Relaxed structures from a DFT study of H2 adsorbed on Si0.5Ge0.5(100)-(2×1), with one H on each dimer atom

They can include metastable forms and reference structures, such as a clean host or a free molecule. Learned potentials proposed many of the starting structures, and made any amorphous part.

A slab (Ge28H26Si28), relaxed in r2SCAN+rVV10 with the first 32 atoms held:
82
Lattice="11.0667 0 0 0 11.0667 0 0 0 28" pbc="T T F"
H 3.598 0.842 5.015
H 9.121 0.841 5.006
H 4.704 1.916 5.021
H 10.257 1.954 5.036
H 0.807 3.582 5.037
H 6.372 3.599 5.017
H 1.93 4.685 5.029
H 7.483 4.721 5.046
H 9.133 6.326 5.044
H 3.584 6.371 5
H 4.724 7.489 5.036
H 10.237 7.505 5.044
H 0.831 9.102 5.049
H 6.342 9.119 5.042
H 1.928 10.234 5.017
H 7.467 10.225 5.018
Ge 2.767 0 5.959
Ge 8.3 0 5.959
Si 0 2.767 5.959
Ge 5.533 2.767 5.959
Ge 2.767 5.533 5.959
Si 8.3 5.533 5.959
Si 0 8.3 5.959
Si 5.533 8.3 5.959
Si 1.383 1.383 7.343
Ge 6.917 1.383 7.343
Si 4.15 4.15 7.343
Ge 9.683 4.15 7.343
Si 1.383 6.917 7.343
Si 6.917 6.917 7.343
Ge 4.15 9.683 7.343
Ge 9.683 9.683 7.343
Si 2.724 2.807 8.675
Si 0.051 5.512 8.703
Ge 5.533 5.534 8.721
Ge 2.754 8.277 8.742
Si 8.258 8.303 8.688
Si 5.55 11.046 8.714
Ge 11.064 0.045 8.76
Ge 8.333 2.74 8.787
Ge 4.118 1.384 9.984
Ge 9.665 6.9 9.985
Si 1.368 4.128 10.136
Si 6.933 4.163 10.059
Si 1.396 9.701 10.055
Si 9.716 1.398 10.229
Ge 4.162 6.918 10.222
Ge 6.906 9.666 10.17
Ge 5.536 2.774 11.363
Si 8.28 5.543 11.355
Ge 11.054 8.323 11.362
Si 2.768 11.056 11.354
Si 0.037 2.764 11.58
Ge 2.729 5.492 11.619
Si 5.536 8.305 11.641
Ge 8.341 11.058 11.634
Si 1.459 1.287 12.82
Ge 9.632 4.238 12.85
Si 6.989 6.837 12.842
Si 4.08 9.774 12.836
Ge 6.829 1.437 12.93
Ge 4.227 4.074 12.948
Ge 1.285 6.987 12.929
Si 9.781 9.608 12.909
Si 4.996 0.454 14.108
Ge 3.26 2.173 14.144
Si 6.07 5.074 14.111
Si 10.519 6.053 14.133
Ge 8.796 7.784 14.117
Ge 2.263 8.879 14.123
Si 0.508 10.592 14.069
Ge 7.779 3.321 14.157
H 5.348 0.04 15.498
H 5.734 5.485 15.506
H 10.849 5.656 15.533
H 8.37 8.155 15.546
H 0.164 11.004 15.462
H 2.834 2.506 15.582
H 8.187 2.98 15.599
H 2.661 8.546 15.57
H 3.001 5.255 15.695
H 2.538 5.741 16.014

A slab (Ge28H26Si28), relaxed in r2SCAN+rVV10 with the first 32 atoms held:
82
Lattice="11.0667 0 0 0 11.0667 0 0 0 28" pbc="T T F"
H 3.598 0.842 5.015
H 9.121 0.841 5.006
H 4.704 1.916 5.021
H 10.257 1.954 5.036
H 0.807 3.582 5.037
H 6.372 3.599 5.017
H 1.93 4.685 5.029
H 7.483 4.721 5.046
H 9.133 6.326 5.044
H 3.584 6.371 5
H 4.724 7.489 5.036
H 10.237 7.505 5.044
H 0.831 9.102 5.049
H 6.342 9.119 5.042
H 1.928 10.234 5.017
H 7.467 10.225 5.018
Ge 2.767 0 5.959
Ge 8.3 0 5.959
Si 0 2.767 5.959
Ge 5.533 2.767 5.959
Ge 2.767 5.533 5.959
Si 8.3 5.533 5.959
Si 0 8.3 5.959
Si 5.533 8.3 5.959
Si 1.383 1.383 7.343
Ge 6.917 1.383 7.343
Si 4.15 4.15 7.343
Ge 9.683 4.15 7.343
Si 1.383 6.917 7.343
Si 6.917 6.917 7.343
Ge 4.15 9.683 7.343
Ge 9.683 9.683 7.343
Si 2.725 2.807 8.675
Si 0.051 5.512 8.703
Ge 5.533 5.534 8.721
Ge 2.754 8.278 8.742
Si 8.258 8.303 8.688
Si 5.55 11.047 8.714
Ge 11.064 0.045 8.76
Ge 8.332 2.74 8.787
Ge 4.118 1.384 9.984
Ge 9.666 6.9 9.986
Si 1.368 4.128 10.136
Si 6.933 4.163 10.059
Si 1.395 9.701 10.055
Si 9.715 1.398 10.229
Ge 4.162 6.918 10.222
Ge 6.906 9.666 10.169
Ge 5.535 2.776 11.364
Si 8.28 5.543 11.355
Ge 11.054 8.324 11.363
Si 2.768 11.056 11.354
Si 0.037 2.765 11.579
Ge 2.73 5.492 11.618
Si 5.537 8.305 11.641
Ge 8.34 11.058 11.635
Si 1.459 1.287 12.819
Ge 9.632 4.239 12.849
Si 6.99 6.837 12.843
Si 4.081 9.775 12.835
Ge 6.829 1.437 12.93
Ge 4.227 4.075 12.949
Ge 1.285 6.986 12.93
Si 9.78 9.608 12.91
Si 4.995 0.455 14.108
Ge 3.26 2.174 14.143
Si 6.069 5.074 14.112
Si 10.52 6.052 14.134
Ge 8.797 7.784 14.119
Ge 2.263 8.88 14.121
Si 0.508 10.593 14.069
Ge 7.779 3.322 14.157
H 5.346 0.041 15.499
H 5.734 5.487 15.507
H 10.849 5.653 15.533
H 8.371 8.154 15.548
H 0.165 11.005 15.462
H 2.831 2.507 15.581
H 8.187 2.981 15.6
H 2.663 8.548 15.568
H 2.587 5.209 15.944
H 2.948 5.856 15.88

A slab (Ge28H26Si28), relaxed in r2SCAN+rVV10 with the first 32 atoms held:
82
Lattice="11.0667 0 0 0 11.0667 0 0 0 28" pbc="T T F"
H 3.598 0.842 5.015
H 9.121 0.841 5.006
H 4.704 1.916 5.021
H 10.257 1.954 5.036
H 0.807 3.582 5.037
H 6.372 3.599 5.017
H 1.93 4.685 5.029
H 7.483 4.721 5.046
H 9.133 6.326 5.044
H 3.584 6.371 5
H 4.724 7.489 5.036
H 10.237 7.505 5.044
H 0.831 9.102 5.049
H 6.342 9.119 5.042
H 1.928 10.234 5.017
H 7.467 10.225 5.018
Ge 2.767 0 5.959
Ge 8.3 0 5.959
Si 0 2.767 5.959
Ge 5.533 2.767 5.959
Ge 2.767 5.533 5.959
Si 8.3 5.533 5.959
Si 0 8.3 5.959
Si 5.533 8.3 5.959
Si 1.383 1.383 7.343
Ge 6.917 1.383 7.343
Si 4.15 4.15 7.343
Ge 9.683 4.15 7.343
Si 1.383 6.917 7.343
Si 6.917 6.917 7.343
Ge 4.15 9.683 7.343
Ge 9.683 9.683 7.343
Si 2.725 2.806 8.674
Si 0.05 5.513 8.703
Ge 5.534 5.534 8.72
Ge 2.753 8.278 8.742
Si 8.258 8.303 8.689
Si 5.55 11.046 8.715
Ge 11.063 0.046 8.76
Ge 8.333 2.74 8.787
Ge 4.119 1.384 9.984
Ge 9.665 6.901 9.986
Si 1.367 4.127 10.134
Si 6.934 4.163 10.059
Si 1.395 9.702 10.055
Si 9.714 1.397 10.231
Ge 4.164 6.92 10.221
Ge 6.908 9.668 10.171
Ge 5.536 2.774 11.364
Si 8.28 5.543 11.355
Ge 11.051 8.326 11.363
Si 2.769 11.056 11.354
Si 0.036 2.763 11.579
Ge 2.729 5.492 11.611
Si 5.538 8.307 11.64
Ge 8.341 11.059 11.642
Si 1.459 1.286 12.82
Ge 9.632 4.237 12.849
Si 6.99 6.838 12.842
Si 4.082 9.777 12.836
Ge 6.826 1.438 12.937
Ge 4.225 4.076 12.943
Ge 1.287 6.986 12.923
Si 9.783 9.608 12.918
Si 4.989 0.459 14.111
Ge 3.256 2.18 14.142
Si 6.062 5.079 14.11
Si 10.528 6.047 14.13
Ge 8.802 7.777 14.119
Ge 2.268 8.873 14.12
Si 0.516 10.589 14.073
Ge 7.774 3.329 14.157
H 5.331 0.045 15.503
H 5.718 5.49 15.503
H 10.867 5.65 15.528
H 0.185 11.001 15.468
H 2.828 2.523 15.577
H 8.182 2.998 15.603
H 8.376 8.134 15.552
H 2.668 8.532 15.565
H 8.229 0.393 15.879
H 8.381 10.732 15.903

A slab (Ge28H26Si28), relaxed in r2SCAN+rVV10 with the first 32 atoms held:
82
Lattice="11.0667 0 0 0 11.0667 0 0 0 28" pbc="T T F"
H 3.598 0.842 5.015
H 9.121 0.841 5.006
H 4.704 1.916 5.021
H 10.257 1.954 5.036
H 0.807 3.582 5.037
H 6.372 3.599 5.017
H 1.93 4.685 5.029
H 7.483 4.721 5.046
H 9.133 6.326 5.044
H 3.584 6.371 5
H 4.724 7.489 5.036
H 10.237 7.505 5.044
H 0.831 9.102 5.049
H 6.342 9.119 5.042
H 1.928 10.234 5.017
H 7.467 10.225 5.018
Ge 2.767 0 5.959
Ge 8.3 0 5.959
Si 0 2.767 5.959
Ge 5.533 2.767 5.959
Ge 2.767 5.533 5.959
Si 8.3 5.533 5.959
Si 0 8.3 5.959
Si 5.533 8.3 5.959
Si 1.383 1.383 7.343
Ge 6.917 1.383 7.343
Si 4.15 4.15 7.343
Ge 9.683 4.15 7.343
Si 1.383 6.917 7.343
Si 6.917 6.917 7.343
Ge 4.15 9.683 7.343
Ge 9.683 9.683 7.343
Si 2.724 2.806 8.675
Si 0.05 5.513 8.703
Ge 5.534 5.534 8.72
Ge 2.753 8.278 8.742
Si 8.258 8.304 8.689
Si 5.55 11.046 8.715
Ge 11.063 0.046 8.76
Ge 8.333 2.74 8.787
Ge 4.119 1.384 9.984
Ge 9.665 6.901 9.986
Si 1.367 4.127 10.135
Si 6.934 4.162 10.059
Si 1.394 9.701 10.055
Si 9.714 1.397 10.231
Ge 4.164 6.92 10.221
Ge 6.907 9.668 10.171
Ge 5.537 2.774 11.364
Si 8.28 5.543 11.355
Ge 11.051 8.326 11.363
Si 2.768 11.056 11.354
Si 0.035 2.763 11.58
Ge 2.729 5.492 11.612
Si 5.539 8.306 11.641
Ge 8.341 11.059 11.642
Si 1.458 1.286 12.82
Ge 9.63 4.237 12.849
Si 6.991 6.838 12.842
Si 4.081 9.776 12.835
Ge 6.828 1.44 12.937
Ge 4.226 4.077 12.943
Ge 1.286 6.986 12.923
Si 9.781 9.606 12.918
Si 4.989 0.46 14.109
Ge 3.255 2.181 14.142
Si 6.063 5.079 14.11
Si 10.526 6.048 14.13
Ge 8.8 7.777 14.122
Ge 2.268 8.873 14.12
Si 0.515 10.589 14.07
Ge 7.775 3.329 14.16
H 5.33 0.044 15.501
H 5.718 5.491 15.502
H 10.867 5.649 15.527
H 0.183 11.001 15.466
H 2.829 2.522 15.578
H 8.184 3 15.604
H 8.375 8.134 15.553
H 2.667 8.533 15.566
H 8.667 0.094 15.914
H 7.936 11.025 15.883

A slab (Ge28H26Si28), relaxed in r2SCAN+rVV10 with the first 32 atoms held:
82
Lattice="11.0667 0 0 0 11.0667 0 0 0 28" pbc="T T F"
H 3.598 0.842 5.015
H 9.121 0.841 5.006
H 4.704 1.916 5.021
H 10.257 1.954 5.036
H 0.807 3.582 5.037
H 6.372 3.599 5.017
H 1.93 4.685 5.029
H 7.483 4.721 5.046
H 9.133 6.326 5.044
H 3.584 6.371 5
H 4.724 7.489 5.036
H 10.237 7.505 5.044
H 0.831 9.102 5.049
H 6.342 9.119 5.042
H 1.928 10.234 5.017
H 7.467 10.225 5.018
Ge 2.767 0 5.959
Ge 8.3 0 5.959
Si 0 2.767 5.959
Ge 5.533 2.767 5.959
Ge 2.767 5.533 5.959
Si 8.3 5.533 5.959
Si 0 8.3 5.959
Si 5.533 8.3 5.959
Si 1.383 1.383 7.343
Ge 6.917 1.383 7.343
Si 4.15 4.15 7.343
Ge 9.683 4.15 7.343
Si 1.383 6.917 7.343
Si 6.917 6.917 7.343
Ge 4.15 9.683 7.343
Ge 9.683 9.683 7.343
Si 2.724 2.807 8.675
Si 0.051 5.512 8.703
Ge 5.533 5.534 8.721
Ge 2.754 8.278 8.742
Si 8.258 8.303 8.688
Si 5.55 11.046 8.714
Ge 11.064 0.045 8.76
Ge 8.333 2.74 8.787
Ge 4.118 1.384 9.985
Ge 9.665 6.9 9.986
Si 1.368 4.128 10.136
Si 6.933 4.163 10.059
Si 1.395 9.701 10.055
Si 9.716 1.399 10.229
Ge 4.162 6.919 10.222
Ge 6.906 9.666 10.169
Ge 5.535 2.775 11.364
Si 8.28 5.543 11.355
Ge 11.053 8.324 11.362
Si 2.769 11.056 11.354
Si 0.037 2.765 11.58
Ge 2.729 5.492 11.618
Si 5.537 8.305 11.641
Ge 8.341 11.059 11.634
Si 1.459 1.287 12.82
Ge 9.632 4.239 12.85
Si 6.99 6.837 12.843
Si 4.081 9.775 12.836
Ge 6.829 1.438 12.93
Ge 4.228 4.076 12.949
Ge 1.284 6.986 12.929
Si 9.781 9.608 12.91
Si 4.996 0.455 14.108
Ge 3.261 2.175 14.142
Si 6.07 5.075 14.113
Si 10.52 6.053 14.134
Ge 8.797 7.784 14.118
Ge 2.263 8.88 14.121
Si 0.508 10.593 14.069
Ge 7.779 3.322 14.157
H 5.347 0.042 15.499
H 5.734 5.486 15.507
H 10.849 5.656 15.533
H 8.371 8.155 15.547
H 0.165 11.005 15.463
H 2.834 2.509 15.581
H 8.188 2.98 15.599
H 2.662 8.547 15.569
H 2.837 5.165 15.876
H 2.672 5.891 15.882
